Relaxed surfaces of InNbS2 (P-6m2)

Miller indices refer to the conventional cell with roughly a = 3.3 Å, c = 8.6 Å. A slab's termination, or an adsorbate's site, needn't be the most stable one. Unless it was free, the lattice is the bulk crystal's, which may come from another functional.

A (0001) slab (2 In, 2 Nb and 4 S atoms), relaxed in r2SCAN with the first 3 atoms held:
8
Lattice="3.3236 0 0 -1.6618 2.8783 0 0 0 29.4113" pbc="T T F"
Nb 0 1.919 11.748
S 0 0 13.306
In 0 0 16.105
In 0 0 7.511
S 0 0 10.186
S 0 0 18.893
Nb 0 1.919 20.456
S 0 0 22.003
